Relaxed structures: P6422 TaSi2(10-11) on I4/mmm Y2BiO2(001)

4 cells of TaSi2(10-11) on 10 of Y2BiO2(001), with [1-10-1] along [110]; the film is strained by +3.6% and −2.8% in the plane and +0.1% along its normal. The learned potential PET-MAD placed the film on the substrate, for up to three pairs of terminations. DFT then relaxed up to 6 Å on each side of the interface, with the rest of the substrate held and the rest of the film rigid, and the same atoms of each slab alone.

The interface (20 Bi, 40 O, 96 Si, 48 Ta and 40 Y atoms), relaxed in r2SCAN+rVV10:
244
Lattice="-7.7103 7.7103 0 -11.5655 -7.7103 0 0 0 40.32" pbc="T T F"
Bi -11.573 -3.856 6.86
Bi -7.718 -3.856 6.86
Bi -15.428 -0.001 6.86
Bi -11.573 -0.001 6.86
Bi -7.718 -0.001 6.86
Bi -3.863 -0.001 6.86
Bi -0.008 -0.001 6.86
Bi -11.573 3.854 6.86
Bi -7.718 3.854 6.86
Bi -3.863 3.854 6.86
Y -9.648 -5.783 9.324
Y -13.503 -1.927 9.324
Y -9.648 -1.927 9.324
Y -5.793 -1.927 9.324
Y -13.503 1.928 9.324
Y -9.648 1.928 9.324
Y -5.793 1.928 9.324
Y -1.938 1.928 9.324
Y -9.648 5.783 9.324
Y -5.793 5.783 9.324
O -11.574 -5.781 10.443
O -13.502 -3.854 10.443
O -9.646 -3.854 10.443
O -5.791 -3.854 10.443
O -15.429 -1.926 10.443
O -11.574 -1.926 10.443
O -7.719 -1.926 10.443
O -3.864 -1.926 10.443
O -17.357 0.001 10.443
O -13.502 0.001 10.443
O -9.646 0.001 10.443
O -5.791 0.001 10.443
O -1.936 0.001 10.443
O -15.429 1.929 10.443
O -11.574 1.929 10.443
O -7.719 1.929 10.443
O -3.864 1.929 10.443
O -9.646 3.856 10.443
O -5.791 3.856 10.443
O -7.719 5.784 10.443
Y -11.576 -3.853 11.53
Y -7.721 -3.853 11.53
Y -15.431 0.002 11.53
Y -11.576 0.002 11.53
Y -7.721 0.002 11.53
Y -3.866 0.002 11.53
Y -0.011 0.002 11.53
Y -11.576 3.858 11.53
Y -7.721 3.858 11.53
Y -3.866 3.858 11.53
Bi -9.638 -5.783 13.74
Bi -13.493 -1.928 13.74
Bi -9.638 -1.928 13.74
Bi -5.783 -1.928 13.74
Bi -13.493 1.928 13.74
Bi -9.638 1.928 13.74
Bi -5.783 1.928 13.74
Bi -1.928 1.928 13.74
Bi -9.638 5.783 13.74
Bi -5.783 5.783 13.74
Y -11.609 -0.069 15.929
Y -7.706 -0.046 15.86
Y -3.82 0.017 15.938
Y -11.574 3.927 15.883
Y -7.685 3.967 15.907
Y -11.544 -7.681 16.048
Y -15.394 -3.779 16.022
Y -7.746 -3.832 15.987
Y -15.443 -0.012 16.031
Y -11.58 -3.826 16.084
O -11.571 1.938 16.913
O -7.709 1.953 16.892
O -5.766 -3.797 17.024
O -9.641 -0.048 16.958
O -5.788 -0.014 16.979
O -15.426 1.942 17.046
O -3.852 1.954 17.025
O -9.627 3.935 16.985
O -11.566 -5.764 17.11
O -7.709 -1.903 17.132
O -3.852 -1.9 17.116
O -13.49 -0.022 17.111
O -1.935 0.01 17.127
O -5.797 3.937 17.073
O -13.513 -3.8 17.212
O -9.635 -3.816 17.182
O -15.424 -1.898 17.234
O -11.579 -1.905 17.229
O -17.342 0.003 17.206
O -7.703 5.816 17.202
Y -9.636 1.934 17.857
Y -5.821 1.936 17.97
Y -13.458 1.973 18.047
Y -5.776 -1.884 18.131
Y -9.623 -1.863 18.218
Y -1.959 1.936 18.221
Y -9.653 5.79 18.185
Y -9.617 -5.757 18.264
Y -17.35 -1.919 18.311
Y -13.51 -1.876 18.34
Si -11.749 -4.375 20.342
Si -7.177 -4.347 20.275
Si -11.688 -6.941 20.379
Si -14.717 0.785 20.383
Si -4.861 0.756 20.422
Si -10.486 3.013 20.404
Si -4.868 3.294 20.395
Si -9.745 0.631 20.461
Si -15.515 -2.013 20.866
Si -10.799 -2.015 20.929
Si -5.952 -2.07 21.006
Si -8.773 5.666 20.966
Si -12.708 2.872 21.171
Si -14.225 -4.989 21.285
Si -9.53 -4.976 21.327
Si -7.352 2.67 21.375
Ta -16.975 0.162 21.505
Ta -7.299 0.167 21.456
Ta -2.463 0.154 21.494
Ta -12.162 0.252 21.452
Ta -13.105 -2.719 22.013
Ta -8.32 -2.723 22.027
Ta -6.351 4.948 21.977
Ta -11.207 4.978 22.009
Si -14.502 -0.556 22.599
Si -4.855 -0.57 22.615
Si -7.756 7.134 22.61
Ta -11.773 -5.688 22.674
Si -9.688 -0.581 22.657
Ta -14.677 2.041 22.661
Ta -9.763 1.992 22.709
Ta -4.972 2.019 22.695
Si -15.468 -3.411 23.029
Si -8.732 4.272 23.017
Si -10.68 -3.417 23.061
Si -5.872 -3.42 23.101
Si -11.944 -1.245 23.749
Si -16.752 -1.275 23.758
Si -7.11 -1.267 23.762
Si -2.29 -1.28 23.76
Si -16.983 1.287 23.796
Si -12.131 1.313 23.767
Si -7.306 1.272 23.793
Si -2.51 1.28 23.797
Si -13.041 -4.223 24.394
Si -8.237 -4.226 24.396
Si -11.114 3.487 24.366
Si -6.283 3.485 24.389
Si -11.745 -7.156 24.924
Ta -14.36 -2.032 24.936
Ta -9.554 -2.037 24.947
Ta -4.73 -2.037 24.943
Si -14.641 0.565 24.91
Si -9.819 0.558 24.932
Si -4.986 0.551 24.929
Ta -7.617 5.662 24.926
Ta -10.603 -4.928 25.519
Ta -13.488 2.779 25.509
Ta -8.665 2.784 25.498
Ta -3.853 2.785 25.508
Si -11.984 -2.761 26.14
Si -7.165 -2.761 26.14
Ta -16.939 -0.177 26.11
Ta -12.12 -0.177 26.11
Ta -7.301 -0.177 26.11
Ta -2.482 -0.177 26.11
Si -10.056 4.949 26.14
Si -5.237 4.949 26.14
Si -12.978 -5.62 26.609
Si -15.869 2.09 26.609
Si -11.05 2.09 26.609
Si -6.231 2.09 26.609
Si -14.237 -3.459 27.261
Si -9.418 -3.459 27.261
Si -14.434 -0.921 27.312
Si -9.616 -0.921 27.312
Si -4.797 -0.921 27.312
Si -12.31 4.252 27.261
Si -7.491 4.252 27.261
Si -7.688 6.79 27.312
Si -10.498 -6.423 27.885
Si -13.389 1.287 27.885
Si -8.57 1.287 27.885
Si -3.751 1.287 27.885
Ta -11.849 -4.211 28.408
Ta -7.03 -4.211 28.408
Si -16.913 -1.624 28.394
Si -12.094 -1.624 28.394
Si -7.275 -1.624 28.394
Si -2.456 -1.624 28.394
Ta -9.922 3.499 28.408
Ta -5.103 3.499 28.408
Ta -15.778 0.598 28.98
Ta -10.959 0.598 28.98
Ta -6.141 0.598 28.98
Ta -1.321 0.598 28.98
Si -14.255 -4.935 29.631
Si -9.435 -4.935 29.631
Ta -14.391 -2.36 29.587
Ta -9.572 -2.36 29.587
Ta -4.753 -2.36 29.587
Si -12.327 2.775 29.631
Si -7.508 2.775 29.631
Ta -7.644 5.35 29.587
Si -18.139 -0.117 30.077
Si -13.32 -0.117 30.077
Si -8.501 -0.117 30.077
Si -3.682 -0.117 30.077
Si -11.689 -5.672 30.705
Si -14.58 2.039 30.705
Si -9.761 2.039 30.705
Si -4.942 2.039 30.705
Si -11.895 -3.116 30.752
Si -7.076 -3.116 30.752
Si -9.967 4.594 30.752
Si -5.149 4.594 30.752
Si -15.661 -0.921 31.417
Si -10.842 -0.921 31.417
Si -6.023 -0.921 31.417
Si -8.914 6.789 31.417
Ta -17.002 1.31 31.856
Ta -12.183 1.31 31.856
Ta -7.364 1.31 31.856
Ta -2.545 1.31 31.856
Si -14.381 -3.865 32.219
Si -9.562 -3.865 32.219
Si -12.453 3.845 32.219
Si -7.634 3.845 32.219
Ta -13.233 -1.611 32.416
Ta -8.414 -1.611 32.416
Ta -3.595 -1.611 32.416
Ta -6.487 6.099 32.416
Ta -11.958 -4.587 32.937
Ta -7.139 -4.587 32.937
Ta -10.03 3.123 32.937
Ta -5.211 3.123 32.937
Si -11.598 -7.118 33.047
Si -14.49 0.592 33.047
Si -9.671 0.592 33.047
Si -4.852 0.592 33.047
Si -15.668 -2.295 33.534
Si -10.85 -2.295 33.534
Si -6.031 -2.295 33.534
Si -8.922 5.415 33.534

The strained slab of P6422 TaSi2(10-11) alone (96 Si and 48 Ta atoms), relaxed in r2SCAN+rVV10:
144
Lattice="-7.7103 7.7103 0 -11.5655 -7.7103 0 0 0 26.88" pbc="T T F"
Si -12.488 -4.881 6.737
Si -7.67 -4.882 6.737
Si -10.56 2.83 6.738
Si -5.742 2.829 6.737
Si -11.561 -7.069 6.848
Si -14.452 0.641 6.848
Si -9.633 0.642 6.848
Si -4.814 0.641 6.848
Si -15.501 -1.917 7.416
Si -10.682 -1.917 7.416
Si -5.863 -1.917 7.416
Si -8.755 5.793 7.416
Ta -16.872 0.256 8.016
Ta -12.053 0.256 8.016
Ta -7.234 0.256 8.016
Ta -2.415 0.256 8.017
Si -9.526 -4.942 8.114
Si -12.417 2.768 8.114
Si -7.598 2.768 8.114
Si -2.779 2.768 8.114
Ta -13.111 -2.713 8.488
Ta -8.293 -2.713 8.488
Ta -11.184 4.998 8.488
Ta -6.365 4.998 8.488
Si -14.449 -0.533 9.147
Si -9.63 -0.533 9.147
Si -4.811 -0.533 9.147
Si -7.702 7.177 9.147
Ta -11.741 -5.666 9.249
Ta -14.633 2.045 9.249
Ta -9.814 2.045 9.249
Ta -4.995 2.045 9.249
Si -15.518 -3.345 9.561
Si -10.698 -3.345 9.561
Si -5.88 -3.345 9.561
Si -8.771 4.365 9.561
Si -16.747 -1.219 10.271
Si -11.928 -1.219 10.271
Si -7.11 -1.219 10.271
Si -2.291 -1.219 10.271
Si -16.952 1.314 10.367
Si -12.133 1.314 10.367
Si -7.314 1.313 10.367
Si -2.495 1.314 10.367
Si -13.038 -4.179 10.918
Si -8.219 -4.179 10.918
Si -11.11 3.531 10.918
Si -6.291 3.531 10.918
Si -11.737 -7.118 11.469
Ta -14.368 -2.001 11.477
Ta -9.549 -2.001 11.477
Ta -4.73 -2.001 11.477
Si -14.628 0.592 11.469
Si -9.809 0.592 11.469
Si -4.99 0.592 11.469
Ta -7.621 5.709 11.478
Ta -10.602 -4.88 12.046
Ta -13.493 2.831 12.046
Ta -8.674 2.83 12.046
Ta -3.855 2.831 12.046
Si -11.983 -2.729 12.687
Si -7.164 -2.729 12.687
Ta -16.938 -0.145 12.657
Ta -12.119 -0.145 12.657
Ta -7.3 -0.145 12.657
Ta -2.481 -0.145 12.657
Si -10.055 4.982 12.687
Si -5.236 4.982 12.687
Si -12.977 -5.587 13.156
Si -15.868 2.123 13.156
Si -11.05 2.123 13.156
Si -6.231 2.123 13.156
Si -14.236 -3.426 13.808
Si -9.417 -3.426 13.808
Si -12.309 4.284 13.808
Si -7.49 4.284 13.808
Si -14.434 -0.888 13.859
Si -9.615 -0.888 13.859
Si -4.796 -0.888 13.859
Si -7.687 6.822 13.859
Si -10.497 -6.391 14.432
Si -13.388 1.32 14.432
Si -8.569 1.32 14.432
Si -3.75 1.32 14.432
Si -16.912 -1.591 14.941
Si -12.093 -1.591 14.941
Si -7.274 -1.591 14.941
Si -2.455 -1.591 14.941
Ta -11.848 -4.179 14.955
Ta -7.029 -4.179 14.955
Ta -9.921 3.532 14.955
Ta -5.102 3.532 14.955
Ta -15.777 0.631 15.527
Ta -10.959 0.631 15.527
Ta -6.14 0.631 15.527
Ta -1.321 0.631 15.527
Ta -14.39 -2.327 16.134
Ta -9.571 -2.327 16.134
Ta -4.752 -2.327 16.134
Ta -7.643 5.383 16.134
Si -14.254 -4.902 16.178
Si -9.435 -4.902 16.178
Si -12.326 2.808 16.178
Si -7.507 2.808 16.178
Si -18.138 -0.085 16.624
Si -13.319 -0.085 16.624
Si -8.5 -0.085 16.624
Si -3.682 -0.085 16.624
Si -11.688 -5.639 17.252
Si -11.894 -3.083 17.299
Si -7.075 -3.083 17.299
Si -14.58 2.071 17.252
Si -9.761 2.071 17.252
Si -4.942 2.071 17.252
Si -9.967 4.627 17.299
Si -5.148 4.627 17.299
Si -15.66 -0.888 17.964
Si -10.841 -0.888 17.964
Si -6.022 -0.888 17.964
Si -8.913 6.822 17.964
Ta -17.001 1.343 18.403
Ta -12.182 1.343 18.403
Ta -7.363 1.343 18.403
Ta -2.544 1.343 18.403
Si -14.38 -3.833 18.766
Si -9.561 -3.833 18.766
Si -12.452 3.878 18.766
Si -7.633 3.878 18.766
Ta -13.232 -1.578 18.963
Ta -8.414 -1.578 18.963
Ta -3.595 -1.578 18.963
Ta -6.486 6.132 18.963
Ta -11.957 -4.555 19.484
Ta -7.138 -4.555 19.484
Ta -10.029 3.156 19.484
Ta -5.21 3.156 19.484
Si -11.598 -7.085 19.593
Si -14.489 0.625 19.593
Si -9.67 0.625 19.593
Si -4.851 0.625 19.593
Si -15.668 -2.263 20.081
Si -10.849 -2.263 20.081
Si -6.03 -2.263 20.081
Si -8.921 5.448 20.081

The interface (20 Bi, 40 O, 96 Si, 48 Ta and 40 Y atoms), relaxed in r2SCAN+rVV10:
244
Lattice="-7.7103 7.7103 0 -11.5655 -7.7103 0 0 0 40.32" pbc="T T F"
Bi -11.573 -3.856 6.787
Bi -7.718 -3.856 6.787
Bi -15.428 -0.001 6.787
Bi -11.573 -0.001 6.787
Bi -7.718 -0.001 6.787
Bi -3.863 -0.001 6.787
Bi -0.008 -0.001 6.787
Bi -11.573 3.854 6.787
Bi -7.718 3.854 6.787
Bi -3.863 3.854 6.787
Y -9.648 -5.783 9.251
Y -13.503 -1.927 9.251
Y -9.648 -1.927 9.251
Y -5.793 -1.927 9.251
Y -13.503 1.928 9.251
Y -9.648 1.928 9.251
Y -5.793 1.928 9.251
Y -1.938 1.928 9.251
Y -9.648 5.783 9.251
Y -5.793 5.783 9.251
O -11.574 -5.781 10.37
O -13.502 -3.854 10.37
O -9.646 -3.854 10.37
O -5.791 -3.854 10.37
O -15.429 -1.926 10.37
O -11.574 -1.926 10.37
O -7.719 -1.926 10.37
O -3.864 -1.926 10.37
O -17.357 0.001 10.37
O -13.502 0.001 10.37
O -9.646 0.001 10.37
O -5.791 0.001 10.37
O -1.936 0.001 10.37
O -15.429 1.929 10.37
O -11.574 1.929 10.37
O -7.719 1.929 10.37
O -3.864 1.929 10.37
O -9.646 3.856 10.37
O -5.791 3.856 10.37
O -7.719 5.784 10.37
Y -11.576 -3.853 11.457
Y -7.721 -3.853 11.457
Y -15.431 0.002 11.457
Y -11.576 0.002 11.457
Y -7.721 0.002 11.457
Y -3.866 0.002 11.457
Y -0.011 0.002 11.457
Y -11.576 3.858 11.457
Y -7.721 3.858 11.457
Y -3.866 3.858 11.457
Bi -9.638 -5.783 13.667
Bi -13.493 -1.928 13.667
Bi -9.638 -1.928 13.667
Bi -5.783 -1.928 13.667
Bi -13.493 1.928 13.667
Bi -9.638 1.928 13.667
Bi -5.783 1.928 13.667
Bi -1.928 1.928 13.667
Bi -9.638 5.783 13.667
Bi -5.783 5.783 13.667
Y -7.738 -3.781 15.838
Y -15.399 -3.864 15.925
Y -11.568 -3.824 15.872
Y -15.415 -0.089 15.881
Y -11.556 -0.048 15.898
Y -11.58 3.938 15.865
Y -7.697 3.866 15.886
Y -7.72 7.653 15.901
Y -7.715 -0.018 15.959
Y -3.863 -0.034 15.998
O -11.562 -5.798 16.938
O -5.82 -3.774 16.92
O -15.423 1.923 16.869
O -11.575 1.945 16.898
O -9.654 3.9 16.946
O -13.458 -3.848 16.999
O -9.641 -3.802 16.954
O -17.337 -0.077 17.011
O -13.491 -0.055 17.011
O -7.721 1.933 16.996
O -3.843 1.915 17.039
O -5.769 3.848 16.997
O -15.412 -1.955 17.115
O -11.553 -1.932 17.104
O -7.739 -1.916 17.125
O -1.909 -0.053 17.094
O -9.661 -0.018 17.083
O -5.802 -0.02 17.128
O -7.702 5.766 17.067
O -3.866 -1.928 17.172
Y -9.62 -5.792 17.913
Y -13.509 1.966 17.885
Y -9.678 1.986 18.001
Y -13.45 -5.795 18.077
Y -5.799 1.951 18.119
Y -13.465 -1.959 18.174
Y -5.828 -1.964 18.213
Y -9.649 -1.944 18.201
Y -9.605 5.721 18.187
Y -5.791 5.72 18.155
Si -7.751 3.723 19.969
Si -14.649 -4.013 20.077
Si -12.439 3.608 20.085
Si -9.682 -4.156 20.212
Si -10.773 -6.591 20.52
Si -3.928 1.162 20.511
Si -13.579 1.114 20.609
Si -8.683 1.144 20.582
Si -12.099 -1.753 21.021
Si -7.385 -1.751 21.041
Ta -12.119 -4.299 21.093
Ta -7.203 -4.318 21.081
Ta -10.087 3.377 21.148
Si -16.988 -1.754 21.169
Ta -5.365 3.391 21.162
Si -10.312 5.951 21.155
Ta -15.973 0.516 21.641
Ta -11.123 0.502 21.643
Ta -6.315 0.502 21.659
Ta -1.528 0.511 21.659
Ta -14.599 -2.482 22.233
Ta -9.772 -2.488 22.241
Ta -4.974 -2.486 22.212
Ta -7.871 5.23 22.203
Si -12.515 2.621 22.305
Si -7.713 2.634 22.273
Si -2.923 2.624 22.287
Si -9.651 -5.106 22.36
Si -18.367 -0.22 22.642
Si -3.912 -0.222 22.643
Si -13.515 -0.246 22.656
Si -8.7 -0.241 22.651
Si -11.894 -5.757 23.385
Si -12.1 -3.198 23.41
Si -7.279 -3.207 23.403
Si -14.756 1.946 23.378
Si -9.927 1.941 23.393
Si -5.125 1.945 23.399
Si -10.167 4.505 23.433
Si -5.347 4.513 23.441
Si -15.864 -1.008 23.993
Si -11.039 -1.019 23.991
Si -6.221 -1.024 23.993
Si -9.118 6.694 23.995
Si -14.57 -3.912 24.518
Si -9.751 -3.909 24.535
Si -12.645 3.8 24.522
Si -7.825 3.796 24.516
Ta -17.218 1.168 24.558
Ta -12.384 1.167 24.556
Ta -7.562 1.167 24.558
Ta -2.754 1.168 24.556
Ta -13.426 -1.697 25.12
Ta -8.604 -1.702 25.118
Ta -3.789 -1.702 25.126
Ta -6.684 6.012 25.128
Ta -12.059 -4.668 25.72
Ta -7.24 -4.668 25.72
Ta -10.131 3.042 25.72
Ta -5.312 3.042 25.72
Si -11.923 -7.252 25.75
Si -14.814 0.458 25.75
Si -9.995 0.458 25.75
Si -5.176 0.458 25.75
Si -15.808 -2.401 26.22
Si -10.989 -2.401 26.22
Si -6.17 -2.401 26.22
Si -9.062 5.309 26.22
Si -9.555 -5.412 26.922
Si -17.068 -0.239 26.871
Si -12.249 -0.239 26.871
Si -7.43 -0.239 26.871
Si -2.611 -0.239 26.871
Si -12.446 2.298 26.922
Si -7.627 2.298 26.922
Si -2.808 2.298 26.922
Si -13.328 -3.204 27.495
Si -8.509 -3.204 27.495
Si -11.4 4.506 27.495
Si -6.581 4.506 27.495
Si -12.034 -6.107 28.02
Si -14.925 1.603 28.02
Si -10.106 1.603 28.02
Si -5.287 1.603 28.02
Ta -14.677 -0.992 28.054
Ta -9.858 -0.992 28.054
Ta -5.039 -0.992 28.054
Ta -7.931 6.719 28.054
Ta -10.89 -3.882 28.613
Ta -6.071 -3.882 28.613
Ta -8.962 3.828 28.613
Ta -4.143 3.828 28.613
Si -17.091 -1.742 29.175
Si -12.272 -1.742 29.175
Si -7.453 -1.742 29.175
Si -2.634 -1.742 29.175
Ta -17.224 0.878 29.2
Ta -12.405 0.878 29.2
Ta -7.586 0.878 29.2
Ta -2.767 0.878 29.2
Si -13.248 -4.589 29.724
Si -8.428 -4.589 29.724
Si -11.32 3.121 29.724
Si -6.501 3.121 29.724
Si -14.508 -2.43 30.358
Si -9.689 -2.43 30.358
Si -4.87 -2.43 30.358
Si -14.706 0.129 30.392
Si -9.887 0.129 30.392
Si -5.068 0.129 30.392
Si -0.249 0.129 30.392
Si -7.762 5.28 30.358
Si -10.776 -5.372 31.007
Si -13.668 2.338 31.007
Si -8.849 2.338 31.007
Si -4.03 2.338 31.007
Si -17.212 -0.6 31.312
Si -12.393 -0.6 31.312
Si -7.574 -0.6 31.312
Si -2.755 -0.6 31.312
Ta -12.111 -3.154 31.511
Ta -7.293 -3.154 31.511
Ta -10.184 4.557 31.511
Ta -5.365 4.557 31.511
Ta -13.139 -6.102 32.096
Ta -16.03 1.608 32.096
Ta -11.211 1.608 32.096
Ta -6.392 1.608 32.096
Ta -14.729 -1.267 32.63
Ta -9.91 -1.267 32.63
Ta -5.091 -1.267 32.63
Ta -7.983 6.443 32.63
Si -14.453 -3.848 32.664
Si -9.634 -3.848 32.664
Si -12.525 3.862 32.664
Si -7.706 3.862 32.664
Si -10.752 -6.382 33.285
Si -13.644 1.328 33.285
Si -8.825 1.328 33.285
Si -4.006 1.328 33.285
Si -17.134 -0.731 33.637
Si -12.315 -0.731 33.637
Si -7.496 -0.731 33.637
Si -2.677 -0.731 33.637

The strained slab of P6422 TaSi2(10-11) alone (96 Si and 48 Ta atoms), relaxed in r2SCAN+rVV10:
144
Lattice="-7.7103 7.7103 0 -11.5655 -7.7103 0 0 0 26.88" pbc="T T F"
Si -14.483 -4.383 6.601
Si -9.665 -4.383 6.602
Si -12.556 3.328 6.601
Si -7.737 3.327 6.601
Si -10.731 -6.609 7.08
Si -13.622 1.102 7.08
Si -8.803 1.101 7.08
Si -3.984 1.101 7.08
Ta -12.106 -4.322 7.658
Ta -7.287 -4.322 7.659
Si -16.965 -1.754 7.665
Si -12.146 -1.754 7.665
Si -7.327 -1.753 7.665
Ta -10.178 3.389 7.659
Ta -5.359 3.389 7.659
Si -10.219 5.957 7.665
Ta -15.992 0.533 8.203
Ta -11.173 0.533 8.203
Ta -6.354 0.533 8.203
Ta -1.535 0.533 8.203
Ta -14.584 -2.5 8.775
Ta -9.765 -2.5 8.775
Ta -4.946 -2.5 8.775
Ta -7.837 5.21 8.775
Si -9.673 -5.086 8.886
Si -12.564 2.624 8.886
Si -7.745 2.624 8.886
Si -2.926 2.624 8.886
Si -18.375 -0.218 9.198
Si -13.556 -0.218 9.198
Si -8.737 -0.218 9.198
Si -3.918 -0.218 9.198
Si -11.89 -5.743 9.921
Si -14.781 1.967 9.921
Si -9.962 1.967 9.921
Si -5.143 1.967 9.921
Si -12.107 -3.2 9.974
Si -7.288 -3.199 9.974
Si -10.179 4.511 9.974
Si -5.36 4.511 9.974
Si -15.867 -1.005 10.523
Si -11.048 -1.005 10.523
Si -6.229 -1.005 10.523
Si -9.12 6.705 10.523
Si -14.579 -3.902 11.084
Si -9.759 -3.902 11.084
Ta -17.23 1.178 11.104
Ta -12.411 1.178 11.104
Ta -7.593 1.178 11.104
Ta -2.774 1.178 11.104
Si -12.651 3.808 11.084
Si -7.832 3.808 11.084
Ta -13.44 -1.687 11.67
Ta -8.621 -1.687 11.67
Ta -3.803 -1.687 11.67
Ta -6.694 6.023 11.67
Si -11.932 -7.244 12.3
Ta -12.068 -4.66 12.271
Ta -7.249 -4.66 12.271
Si -14.823 0.467 12.3
Si -10.005 0.467 12.3
Si -5.186 0.467 12.3
Ta -10.141 3.051 12.271
Ta -5.322 3.051 12.271
Si -15.818 -2.392 12.77
Si -10.999 -2.392 12.77
Si -6.18 -2.392 12.77
Si -9.071 5.318 12.77
Si -17.077 -0.231 13.421
Si -12.258 -0.231 13.421
Si -7.439 -0.231 13.421
Si -2.62 -0.231 13.421
Si -9.564 -5.403 13.472
Si -12.455 2.307 13.472
Si -7.636 2.307 13.472
Si -2.818 2.307 13.472
Si -13.338 -3.196 14.046
Si -8.518 -3.196 14.046
Si -11.41 4.515 14.046
Si -6.591 4.515 14.046
Si -12.043 -6.098 14.57
Ta -14.687 -0.983 14.604
Ta -9.868 -0.983 14.604
Ta -5.049 -0.983 14.604
Si -14.935 1.612 14.57
Si -10.116 1.612 14.57
Si -5.297 1.612 14.57
Ta -7.94 6.727 14.604
Ta -10.899 -3.874 15.163
Ta -6.08 -3.874 15.163
Ta -8.972 3.837 15.163
Ta -4.153 3.837 15.163
Si -17.1 -1.733 15.725
Si -12.281 -1.733 15.725
Si -7.462 -1.733 15.725
Si -2.643 -1.733 15.725
Ta -17.234 0.887 15.751
Ta -12.415 0.887 15.751
Ta -7.596 0.887 15.751
Ta -2.777 0.887 15.751
Si -13.257 -4.58 16.275
Si -8.438 -4.58 16.275
Si -11.329 3.13 16.275
Si -6.511 3.13 16.275
Si -14.518 -2.421 16.908
Si -9.699 -2.421 16.908
Si -4.88 -2.421 16.908
Si -14.716 0.137 16.943
Si -9.897 0.137 16.943
Si -5.078 0.137 16.943
Si -0.259 0.137 16.943
Si -7.771 5.289 16.908
Si -10.786 -5.363 17.557
Si -13.677 2.347 17.557
Si -8.858 2.347 17.557
Si -4.039 2.347 17.557
Si -17.221 -0.591 17.862
Si -12.402 -0.591 17.862
Si -7.584 -0.591 17.862
Si -2.765 -0.591 17.862
Ta -12.121 -3.145 18.062
Ta -7.302 -3.145 18.062
Ta -10.193 4.565 18.062
Ta -5.374 4.565 18.062
Ta -13.149 -6.093 18.646
Ta -16.04 1.617 18.646
Ta -11.221 1.617 18.646
Ta -6.402 1.617 18.646
Si -14.463 -3.84 19.215
Si -9.643 -3.84 19.215
Ta -14.739 -1.258 19.181
Ta -9.92 -1.258 19.181
Ta -5.101 -1.258 19.181
Si -12.535 3.871 19.215
Si -7.716 3.871 19.215
Ta -7.992 6.452 19.181
Si -10.762 -6.373 19.835
Si -13.653 1.337 19.835
Si -8.834 1.337 19.835
Si -4.015 1.337 19.835
Si -17.143 -0.722 20.187
Si -12.324 -0.722 20.187
Si -7.505 -0.722 20.187
Si -2.686 -0.722 20.187
